Relaxed structures from a DFT study of Na on Zn's site at the I2 stacking fault on (0001) in ZnO (P63mc)

They can include metastable forms and reference structures, such as a clean host or a free molecule. Learned potentials proposed many of the starting structures, and made any amorphous part.

A guest at one site (NaO120Zn119, charge -1), relaxed in r2SCAN:
240
Lattice="9.7068 -5.6042 0 0 11.2085 0 -1.6178 -0.934 26.0828" pbc="T T T"
O -0.004 -0.003 1.947
O 6.476 -0.003 1.947
O 3.236 5.609 1.947
O 4.853 -2.807 1.953
O 8.086 -2.799 1.953
O 3.236 0.001 1.954
O 1.619 2.801 1.954
O 4.853 2.801 1.954
O 8.093 2.805 1.953
O -0.004 5.605 1.953
O 6.476 5.605 1.953
O 1.619 8.401 1.953
Zn 6.472 -3.737 2.605
Zn 1.614 -0.936 2.592
Zn 4.858 -0.936 2.592
Zn 8.089 -0.934 2.61
Zn -0.003 1.865 2.592
Zn 3.236 1.867 2.613
Zn 6.475 1.865 2.592
Zn 1.619 4.674 2.592
Zn 4.853 4.674 2.592
Zn 8.09 4.67 2.61
Zn 0 7.472 2.606
Zn 3.236 7.471 2.61
O 1.601 -0.941 4.549
O 4.87 -0.941 4.549
O -0.014 1.856 4.549
O 6.486 1.856 4.549
O 1.621 4.687 4.549
O 4.851 4.687 4.549
O 6.472 -3.737 4.568
O 8.093 -0.937 4.575
O 3.236 1.868 4.576
O 8.085 4.667 4.575
O 0 7.472 4.568
O 3.236 7.476 4.575
Zn 4.856 -2.797 5.22
Zn 8.093 -2.808 5.22
Zn 0.002 0 5.219
Zn 3.236 -0.015 5.209
Zn 6.47 0 5.219
Zn 1.605 2.809 5.209
Zn 4.867 2.809 5.209
Zn 8.086 2.797 5.22
Zn 0.007 5.603 5.22
Zn 3.236 5.602 5.219
Zn 6.465 5.603 5.22
Zn 1.616 8.412 5.22
O 3.236 -0.199 7.116
O 1.446 2.901 7.116
O 5.026 2.901 7.116
O 4.864 -2.835 7.187
O 8.057 -2.796 7.187
O -0.002 -0.002 7.192
O 6.473 -0.002 7.192
O 8.122 2.808 7.187
O -0.022 5.628 7.187
O 3.236 5.606 7.192
O 6.494 5.628 7.187
O 1.607 8.374 7.187
Zn 6.471 -3.737 7.835
Zn 1.621 -0.951 7.812
Zn 4.85 -0.951 7.812
Zn 8.092 -0.936 7.813
Zn -0.013 1.878 7.812
Na 3.236 1.867 7.8
Zn 6.484 1.878 7.812
Zn 1.602 4.675 7.812
Zn 4.869 4.675 7.812
Zn 8.086 4.668 7.813
Zn 0 7.471 7.835
Zn 3.236 7.475 7.813
O 6.471 -3.737 9.816
O 1.617 -0.945 9.803
O 4.855 -0.945 9.803
O 8.085 -0.932 9.799
O -0.009 1.871 9.803
O 6.481 1.871 9.804
O 1.61 4.676 9.803
O 4.862 4.676 9.804
O 8.093 4.672 9.799
O 0 7.472 9.816
O 3.236 7.467 9.799
O 3.236 1.867 9.998
Zn 4.849 -2.806 10.424
Zn 8.089 -2.797 10.424
Zn 0.009 0.004 10.412
Zn 3.236 0.002 10.433
Zn 6.463 0.004 10.412
Zn 1.62 2.8 10.433
Zn 4.851 2.8 10.433
Zn 8.089 2.807 10.424
Zn -0.005 5.601 10.424
Zn 3.236 5.594 10.412
Zn 6.476 5.601 10.424
Zn 1.623 8.403 10.424
O 4.852 -2.813 12.416
O 8.081 -2.797 12.416
O 0.005 0.002 12.409
O 3.235 -0.025 12.445
O 6.466 0.002 12.409
O 1.596 2.814 12.445
O 4.875 2.814 12.445
O 8.097 2.808 12.416
O -0.009 5.607 12.416
O 3.235 5.598 12.409
O 6.48 5.607 12.416
O 1.619 8.396 12.416
Zn 8.098 -4.665 13.028
Zn 3.235 -1.885 13.044
Zn 6.462 -1.864 13.028
Zn 1.627 0.939 13.025
Zn 4.844 0.939 13.025
Zn 8.08 0.939 13.028
Zn -0.014 3.744 13.044
Zn 3.235 3.724 13.025
Zn 6.485 3.744 13.044
Zn 1.617 6.527 13.028
Zn 4.853 6.527 13.028
Zn 0.009 9.345 13.028
O 8.091 -4.668 15.02
O 3.235 -1.878 15.035
O 6.467 -1.868 15.02
O 1.617 0.933 15.024
O 4.854 0.933 15.024
O 8.086 0.936 15.02
O -0.008 3.74 15.035
O 3.235 3.736 15.024
O 6.479 3.74 15.035
O 1.616 6.534 15.02
O 4.854 6.534 15.02
O 0.003 9.341 15.02
Zn 6.471 -3.737 15.636
Zn 1.62 -0.933 15.64
Zn 4.85 -0.933 15.64
Zn 8.081 -0.93 15.643
Zn 0.002 1.869 15.64
Zn 3.235 1.868 15.638
Zn 6.468 1.869 15.64
Zn 1.617 4.667 15.64
Zn 4.853 4.666 15.64
Zn 8.097 4.674 15.643
Zn 0 7.472 15.636
Zn 3.235 7.462 15.643
O 6.472 -3.737 17.619
O 1.618 -0.935 17.623
O 4.853 -0.935 17.623
O 8.087 -0.933 17.625
O 0 1.868 17.623
O 3.236 1.867 17.622
O 6.471 1.868 17.623
O 1.618 4.669 17.623
O 4.854 4.669 17.623
O 8.092 4.671 17.625
O 0 7.472 17.619
O 3.236 7.469 17.625
Zn 8.089 -4.669 18.244
Zn 3.236 -1.87 18.242
Zn 6.47 -1.87 18.245
Zn 1.618 0.933 18.244
Zn 4.853 0.933 18.243
Zn 8.089 0.935 18.244
Zn -0.001 3.736 18.242
Zn 3.236 3.735 18.243
Zn 6.473 3.736 18.243
Zn 1.616 6.537 18.245
Zn 4.855 6.537 18.244
Zn 0.002 9.339 18.244
O 8.09 -4.67 20.222
O 3.236 -1.869 20.221
O 6.471 -1.869 20.223
O 1.618 0.933 20.222
O 4.854 0.933 20.222
O 8.09 0.934 20.222
O 0 3.736 20.221
O 3.236 3.735 20.222
O 6.473 3.736 20.221
O 1.618 6.537 20.223
O 4.855 6.538 20.222
O 0.001 9.339 20.222
Zn 8.09 -0.934 20.849
Zn 6.472 1.868 20.849
Zn 4.854 4.669 20.849
Zn 8.09 4.67 20.85
Zn 3.236 7.472 20.849
Zn 6.472 -3.737 20.851
Zn 1.619 -0.935 20.85
Zn 4.853 -0.935 20.85
Zn 0.001 1.868 20.85
Zn 3.236 1.867 20.85
Zn 1.618 4.669 20.85
Zn 0 7.472 20.851
O 6.472 -3.738 22.824
O 1.618 -0.935 22.824
O 4.853 -0.935 22.824
O 8.09 -0.935 22.823
O 0.001 1.867 22.824
O 3.236 1.867 22.824
O 6.472 1.867 22.823
O 1.618 4.669 22.824
O 4.853 4.67 22.823
O 8.09 4.67 22.824
O 0 7.472 22.824
O 3.237 7.472 22.823
Zn 8.09 -4.671 23.46
Zn 3.236 -1.869 23.459
Zn 6.472 -1.869 23.456
Zn 1.618 0.933 23.458
Zn 4.854 0.934 23.459
Zn 8.089 0.933 23.458
Zn 0 3.735 23.459
Zn 3.237 3.735 23.459
Zn 6.471 3.735 23.456
Zn 1.619 6.538 23.456
Zn 4.854 6.537 23.458
Zn 0.001 9.34 23.46
O 8.089 -4.67 25.429
O 3.236 -1.87 25.429
O 6.473 -1.869 25.425
O 1.618 0.933 25.428
O 4.854 0.934 25.429
O 8.089 0.933 25.428
O 0 3.735 25.429
O 3.237 3.735 25.429
O 6.471 3.735 25.425
O 1.618 6.539 25.425
O 4.854 6.538 25.428
O 0.001 9.339 25.429
Zn 6.47 -3.735 26.07
Zn 1.618 -0.934 26.071
Zn 4.856 -0.936 26.065
Zn 8.088 -0.934 26.07
Zn 0.001 1.867 26.071
Zn 3.235 1.867 26.071
Zn 6.473 1.869 26.07
Zn 1.618 4.672 26.065
Zn 4.856 4.67 26.07
Zn 8.088 4.668 26.066
Zn 0.001 7.47 26.07
Zn 3.236 7.47 26.07

A guest at one site (NaO120Zn119, charge -1), relaxed in r2SCAN:
240
Lattice="9.7068 -5.6042 0 0 11.2085 0 -1.6178 -0.934 26.0828" pbc="T T T"
Zn 3.235 -0.006 0.005
Zn 1.613 2.805 0.005
Zn 4.858 2.805 0.005
O 4.854 -2.807 1.983
O 8.084 -2.801 1.983
O -0.003 -0.001 1.978
O 3.235 -0.028 2.011
O 6.473 -0.001 1.978
O 1.594 2.816 2.011
O 4.877 2.816 2.011
O 8.093 2.803 1.983
O -0.004 5.607 1.983
O 3.235 5.607 1.978
O 6.474 5.607 1.983
O 1.617 8.402 1.983
Zn 3.235 1.868 2.539
Zn 6.471 -3.736 2.598
Zn 1.611 -0.939 2.602
Zn 4.86 -0.939 2.602
Zn 8.089 -0.934 2.597
Zn -0.007 1.864 2.602
Zn 6.478 1.864 2.602
Zn 1.617 4.678 2.602
Zn 4.854 4.678 2.602
Zn 8.089 4.67 2.597
Zn 0 7.472 2.598
Zn 3.235 7.472 2.597
O 6.471 -3.736 4.583
O 1.613 -0.937 4.588
O 4.859 -0.937 4.588
O 8.09 -0.934 4.582
O -0.005 1.865 4.588
O 3.236 1.868 4.553
O 6.477 1.866 4.588
O 1.618 4.677 4.588
O 4.854 4.677 4.588
O 8.088 4.67 4.582
O 0 7.473 4.583
O 3.236 7.474 4.582
Zn 4.853 -2.803 5.202
Zn 8.088 -2.801 5.202
Zn -0.002 -0.001 5.203
Zn 3.236 0.008 5.18
Zn 6.473 -0.001 5.203
Zn 1.624 2.799 5.18
Zn 4.847 2.799 5.18
Zn 8.09 2.803 5.202
Zn -0.001 5.605 5.202
Zn 3.236 5.607 5.203
Zn 6.473 5.605 5.202
Zn 1.618 8.405 5.202
O 4.853 -2.803 7.183
O 8.088 -2.801 7.183
O -0.001 0 7.184
O 3.235 0.001 7.169
O 6.471 0 7.184
O 1.618 2.802 7.169
O 4.852 2.802 7.169
O 8.089 2.803 7.183
O -0.002 5.605 7.183
O 3.235 5.605 7.184
O 6.472 5.605 7.183
O 1.618 8.406 7.183
Zn 6.471 -3.736 7.805
Zn 1.621 -0.932 7.798
Zn 4.849 -0.932 7.798
Zn 8.088 -0.934 7.806
Zn 0.003 1.87 7.798
Zn 3.235 1.868 7.794
Zn 6.468 1.871 7.798
Zn 1.617 4.667 7.798
Zn 4.853 4.667 7.798
Zn 8.089 4.671 7.806
Zn -0.001 7.473 7.805
Zn 3.235 7.472 7.806
O 6.471 -3.735 9.782
O 1.618 -0.933 9.777
O 4.852 -0.933 9.777
O 8.088 -0.934 9.783
O 0.001 1.869 9.777
O 3.235 1.868 9.773
O 6.47 1.869 9.777
O 1.617 4.669 9.777
O 4.853 4.67 9.777
O 8.088 4.671 9.783
O 0 7.473 9.782
O 3.235 7.473 9.783
Zn 4.853 -2.8 10.409
Zn 8.09 -2.803 10.409
Zn 0 0.001 10.408
Zn 3.235 0.002 10.408
Zn 6.469 0.001 10.407
Zn 1.618 2.802 10.408
Zn 4.852 2.802 10.407
Zn 8.087 2.802 10.41
Zn 0.001 5.604 10.409
Zn 3.235 5.603 10.407
Zn 6.469 5.604 10.41
Zn 1.617 8.409 10.409
O 4.852 -2.801 12.388
O 8.089 -2.803 12.388
O -0.001 0 12.387
O 3.235 0.001 12.387
O 6.47 0.001 12.386
O 1.618 2.802 12.387
O 4.851 2.802 12.385
O 8.088 2.802 12.388
O 0 5.604 12.388
O 3.235 5.604 12.386
O 6.47 5.605 12.388
O 1.617 8.408 12.388
Zn 8.088 -4.67 13.025
Zn 3.234 -1.867 13.025
Zn 6.471 -1.868 13.022
Zn 1.617 0.934 13.024
Zn 4.853 0.935 13.025
Zn 8.088 0.934 13.024
Zn 0 3.736 13.025
Zn 3.235 3.737 13.025
Zn 6.469 3.736 13.022
Zn 1.618 6.54 13.022
Zn 4.852 6.539 13.024
Zn -0.001 9.341 13.025
O 8.088 -4.669 15
O 3.234 -1.868 15
O 6.472 -1.868 14.996
O 1.617 0.934 14.998
O 4.853 0.935 14.999
O 8.088 0.934 14.999
O -0.001 3.736 15
O 3.236 3.736 14.999
O 6.469 3.736 14.996
O 1.617 6.54 14.996
O 4.852 6.539 14.999
O -0.001 9.34 15
Zn 6.469 -3.735 15.642
Zn 1.617 -0.933 15.643
Zn 4.855 -0.935 15.637
Zn 8.087 -0.934 15.642
Zn 0 1.868 15.643
Zn 3.234 1.868 15.642
Zn 6.472 1.869 15.642
Zn 1.617 4.673 15.637
Zn 4.854 4.671 15.642
Zn 8.086 4.669 15.637
Zn 0 7.471 15.642
Zn 3.234 7.471 15.642
O 6.467 -3.733 17.607
O 1.617 -0.932 17.608
O 4.857 -0.936 17.601
O 8.084 -0.932 17.607
O 0 1.868 17.608
O 3.234 1.868 17.608
O 6.474 1.872 17.607
O 1.617 4.676 17.601
O 4.857 4.672 17.607
O 8.084 4.668 17.602
O 0 7.468 17.607
O 3.234 7.469 17.607
Zn 8.086 -4.672 18.247
Zn 3.238 -1.869 18.247
Zn 4.855 0.932 18.247
Zn 0 3.74 18.247
Zn 3.234 3.74 18.247
Zn -0.004 9.34 18.247
Zn 6.47 -1.867 18.263
Zn 1.617 0.935 18.267
Zn 8.088 0.935 18.26
Zn 6.471 3.737 18.263
Zn 1.617 6.538 18.263
Zn 4.853 6.539 18.26
O 8.076 -4.681 20.205
O 3.251 -1.874 20.205
O 6.475 -1.871 20.229
O 1.617 0.934 20.23
O 4.866 0.923 20.205
O 8.089 0.934 20.223
O 6.467 3.733 20.229
O 0.002 3.752 20.205
O 3.233 3.752 20.205
O 1.617 6.542 20.229
O 4.853 6.538 20.223
O -0.016 9.334 20.205
Zn 6.475 -3.741 20.874
Zn 1.617 -0.947 20.867
Zn 4.851 -0.934 20.873
Zn 8.095 -0.936 20.874
Zn -0.011 1.874 20.867
Zn 3.246 1.874 20.867
Zn 6.467 1.863 20.874
Zn 1.617 4.668 20.873
Zn 4.847 4.669 20.874
Zn 8.09 4.67 20.873
Zn -0.002 7.477 20.874
Zn 3.237 7.478 20.874
O 6.438 -3.729 22.842
O 1.618 -1.128 22.775
O 4.856 -0.935 22.847
O 8.067 -0.909 22.842
O 6.503 1.875 22.842
O -0.169 1.965 22.775
O 3.403 1.965 22.775
O 1.618 4.674 22.847
O 4.875 4.695 22.842
O 8.086 4.669 22.847
O -0.011 7.441 22.842
O 3.245 7.441 22.842
Zn 8.076 -4.66 23.466
Zn 3.233 -1.884 23.466
Zn 6.474 -1.869 23.469
Na 1.617 0.935 23.478
Zn 4.866 0.945 23.466
Zn 8.089 0.934 23.489
Zn -0.016 3.743 23.466
Zn 3.251 3.742 23.466
Zn 6.468 3.735 23.469
Zn 1.618 6.542 23.469
Zn 4.853 6.539 23.489
Zn 0.002 9.324 23.466
O 8.079 -4.669 25.458
O 3.239 -1.878 25.459
O 6.468 -1.867 25.457
O 4.863 0.936 25.458
O 8.089 0.934 25.471
O -0.007 3.744 25.458
O 3.242 3.744 25.458
O 6.474 3.737 25.457
O 1.618 6.535 25.457
O 4.853 6.538 25.471
O -0.004 9.33 25.458
O 1.618 0.934 25.683
Zn 6.471 -3.732 26.079
Zn -1.611 -0.93 26.07
Zn 4.846 -0.93 26.07
Zn 8.085 -0.936 26.079
Zn 6.471 1.872 26.079
Zn 1.618 4.662 26.07
Zn 4.857 4.668 26.079
Zn 0.003 7.47 26.079
Zn 3.232 7.47 26.079

A guest at one site (NaO120Zn119, charge -1), relaxed in r2SCAN:
240
Lattice="9.7068 -5.6042 0 0 11.2085 0 -1.6178 -0.934 26.0828" pbc="T T T"
Na 0 0 -0.001
Zn 6.471 0 0.013
Zn 3.236 5.604 0.013
O 4.856 -2.803 1.98
O 8.085 -2.792 1.982
O 3.246 -0.002 1.982
O 6.471 0 1.994
O 1.622 2.812 1.982
O 4.851 2.801 1.98
O 8.083 2.794 1.982
O 0 5.607 1.98
O 3.236 5.604 1.994
O 6.461 5.603 1.982
O 1.624 8.398 1.982
O 0 0 2.205
Zn 6.478 -3.74 2.593
Zn 1.623 -0.937 2.61
Zn 4.854 -0.938 2.602
Zn 8.092 -0.932 2.602
Zn 0 1.874 2.61
Zn 3.229 1.864 2.593
Zn 6.468 1.87 2.602
Zn 1.615 4.672 2.602
Zn 4.853 4.666 2.602
Zn 8.084 4.667 2.61
Zn 0 7.48 2.593
Zn 3.239 7.474 2.602
O 6.469 -3.735 4.584
O 1.642 -0.948 4.615
O 4.858 -0.935 4.588
O 8.088 -0.929 4.588
O 0 1.896 4.615
O 3.238 1.869 4.584
O 6.468 1.865 4.588
O 1.619 4.675 4.588
O 4.849 4.669 4.588
O 8.065 4.657 4.615
O 0 7.47 4.584
O 3.239 7.469 4.588
Zn 0 0 5.144
Zn 4.854 -2.802 5.202
Zn 8.083 -2.798 5.207
Zn 3.243 0.004 5.207
Zn 6.471 0 5.204
Zn 1.624 2.807 5.207
Zn 4.854 2.802 5.202
Zn 8.089 2.795 5.207
Zn 0 5.604 5.202
Zn 3.236 5.604 5.204
Zn 6.465 5.608 5.207
Zn 1.619 8.399 5.207
O 4.853 -2.802 7.187
O 8.084 -2.799 7.193
O 0 0 7.159
O 3.241 0.003 7.193
O 6.471 0 7.189
O 1.623 2.805 7.193
O 4.854 2.803 7.187
O 8.089 2.796 7.193
O 0 5.604 7.187
O 3.236 5.604 7.189
O 6.466 5.607 7.193
O 1.618 8.4 7.193
Zn 6.47 -3.735 7.808
Zn 1.612 -0.93 7.786
Zn 4.855 -0.935 7.807
Zn 8.09 -0.932 7.807
Zn 0 1.861 7.786
Zn 3.237 1.869 7.808
Zn 6.47 1.868 7.807
Zn 1.618 4.672 7.807
Zn 4.852 4.669 7.807
Zn 8.095 4.674 7.786
Zn 0 7.471 7.808
Zn 3.237 7.472 7.807
O 6.471 -3.736 9.789
O 1.617 -0.933 9.774
O 4.855 -0.935 9.789
O 8.09 -0.933 9.788
O 0 1.867 9.774
O 3.236 1.869 9.789
O 6.47 1.868 9.789
O 1.618 4.672 9.789
O 4.853 4.669 9.789
O 8.09 4.671 9.774
O 0 7.472 9.789
O 3.237 7.472 9.788
Zn 4.854 -2.802 10.413
Zn 8.093 -2.803 10.405
Zn 0 0 10.401
Zn 3.233 -0.002 10.405
Zn 6.472 0 10.412
Zn 1.615 2.801 10.405
Zn 4.853 2.802 10.413
Zn 8.089 2.806 10.406
Zn 0 5.605 10.413
Zn 3.236 5.605 10.412
Zn 6.474 5.602 10.406
Zn 1.618 8.41 10.405
O 4.854 -2.803 12.395
O 8.09 -2.802 12.39
O 0 0 12.385
O 3.235 -0.001 12.39
O 6.472 0 12.395
O 1.617 2.802 12.39
O 4.853 2.802 12.395
O 8.089 2.804 12.39
O 0 5.605 12.395
O 3.236 5.605 12.395
O 6.472 5.603 12.39
O 1.618 8.408 12.39
Zn 8.09 -4.671 13.02
Zn 3.236 -1.868 13.023
Zn 6.473 -1.869 13.023
Zn 1.617 0.934 13.02
Zn 4.852 0.933 13.023
Zn 8.089 0.936 13.024
Zn 0 3.736 13.023
Zn 3.234 3.736 13.023
Zn 6.471 3.736 13.024
Zn 1.618 6.541 13.023
Zn 4.855 6.537 13.024
Zn 0 9.342 13.02
O 8.09 -4.67 15
O 3.236 -1.867 15.001
O 6.472 -1.869 15.002
O 1.617 0.934 15
O 4.853 0.933 15.002
O 8.089 0.936 15.003
O 0.001 3.736 15.001
O 3.235 3.737 15.002
O 6.471 3.736 15.002
O 1.618 6.539 15.002
O 4.855 6.537 15.003
O 0 9.341 15
Zn 6.473 -3.736 15.638
Zn 1.618 -0.934 15.638
Zn 4.854 -0.935 15.638
Zn 8.089 -0.934 15.635
Zn 0 1.868 15.638
Zn 3.235 1.868 15.635
Zn 6.47 1.868 15.639
Zn 1.618 4.671 15.638
Zn 4.853 4.669 15.639
Zn 8.089 4.67 15.637
Zn 0 7.474 15.638
Zn 3.236 7.473 15.635
O 6.472 -3.736 17.608
O 1.618 -0.935 17.608
O 4.854 -0.934 17.607
O 8.089 -0.935 17.604
O -0.001 1.869 17.608
O 3.236 1.869 17.604
O 6.47 1.868 17.609
O 1.618 4.67 17.607
O 4.853 4.669 17.609
O 8.089 4.67 17.606
O 0.001 7.473 17.608
O 3.235 7.473 17.605
Zn 3.237 -1.869 18.25
Zn 6.472 -1.867 18.25
Zn 1.619 0.935 18.245
Zn 4.852 0.934 18.25
Zn 8.089 0.932 18.245
Zn 0 3.738 18.25
Zn 3.234 3.735 18.25
Zn 1.619 6.538 18.25
Zn 4.852 6.539 18.245
Zn 8.089 -4.671 18.251
Zn 6.472 3.737 18.25
Zn -0.001 9.341 18.251
O 8.089 -4.671 20.216
O 3.239 -1.871 20.215
O 6.473 -1.864 20.215
O 1.622 0.937 20.209
O 4.849 0.933 20.215
O 8.089 0.929 20.209
O -0.001 3.74 20.215
O 3.233 3.733 20.215
O 6.473 3.737 20.216
O 1.622 6.537 20.215
O 4.85 6.541 20.209
O -0.001 9.341 20.216
Zn 6.468 -3.735 20.855
Zn 1.621 -0.932 20.855
Zn 4.854 -0.934 20.867
Zn 8.089 -0.933 20.871
Zn 0.004 1.869 20.855
Zn 3.235 1.868 20.871
Zn 6.472 1.865 20.855
Zn 1.618 4.67 20.867
Zn 4.851 4.673 20.855
Zn 8.089 4.67 20.875
Zn 0 7.469 20.855
Zn 3.236 7.472 20.871
O 6.455 -3.73 22.812
O 1.631 -0.923 22.812
O 4.853 -0.934 22.831
O 8.089 -0.939 22.837
O 0.016 1.874 22.812
O 3.24 1.87 22.837
O 6.474 1.851 22.812
O 1.618 4.67 22.831
O 4.84 4.681 22.812
O 8.089 4.67 22.837
O -0.003 7.456 22.812
O 3.232 7.475 22.837
Zn 8.089 -4.657 23.474
Zn 3.232 -1.863 23.481
Zn 6.469 -1.874 23.481
Zn 1.616 0.933 23.481
Zn 4.859 0.935 23.481
Zn 8.089 0.936 23.481
Zn 0.002 3.73 23.481
Zn 3.24 3.741 23.481
Zn 6.46 3.73 23.474
Zn 1.612 6.539 23.481
Zn 4.855 6.537 23.481
Zn 0.011 9.334 23.474
O 8.089 -4.475 25.382
O 3.268 -1.875 25.449
O 6.461 -1.837 25.449
O 4.832 0.91 25.449
O 6.303 3.639 25.382
O 3.204 3.729 25.449
O 0.011 3.768 25.449
O 1.64 6.514 25.449
O 0.169 9.243 25.382
O 1.621 0.936 25.454
O 8.089 0.931 25.454
O 4.851 6.54 25.454
Zn 3.233 -3.734 26.076
Zn 6.474 -3.72 26.073
Zn 1.631 -0.944 26.073
Zn -0.002 1.885 26.073
Zn 3.239 1.87 26.076
Zn 6.456 1.862 26.073
Zn -1.618 4.667 26.076
Zn 4.841 4.66 26.073
Zn 0.015 7.466 26.073
